Relaxed crystal structures

CuNb4Te2Se6 (C2/m), relaxed in r2SCAN+D4:
{"group": "C2/m", "cell": {"a": 27.159, "b": 3.546, "c": 6.106, "beta": 100.9}, "sites": [["Cu", "2a", 0, 0, 0], ["Nb", "4i", 0.1174, 0, 0.0986], ["Nb", "4i", 0.3823, 0, 0.387], ["Te", "4i", 0.1898, 0, 0.8338], ["Se", "4i", 0.0563, 0, 0.7124], ["Se", "4i", 0.3223, 0, 0.6768], ["Se", "4i", 0.4436, 0, 0.7755]]}

TiTeSe (P3m1), relaxed in r2SCAN+rVV10:
{"group": "P3m1", "cell": {"a": 3.654, "c": 6.431}, "sites": [["Ti", "1a", 0, 0, 0], ["Te", "1b", "1/3", "2/3", 0.2827], ["Se", "1c", "2/3", "1/3", 0.7821]]}

NbTeSe (P21/m), relaxed in r2SCAN+D4:
{"group": "P2_1/m", "cell": {"a": 6.218, "b": 3.601, "c": 6.765, "beta": 91.53}, "sites": [["Nb", "2e", 0.2343, 0.25, 1.0032], ["Te", "2e", 0.5913, 0.25, 0.269], ["Se", "2e", 0.9072, 0.25, 0.7575]]}
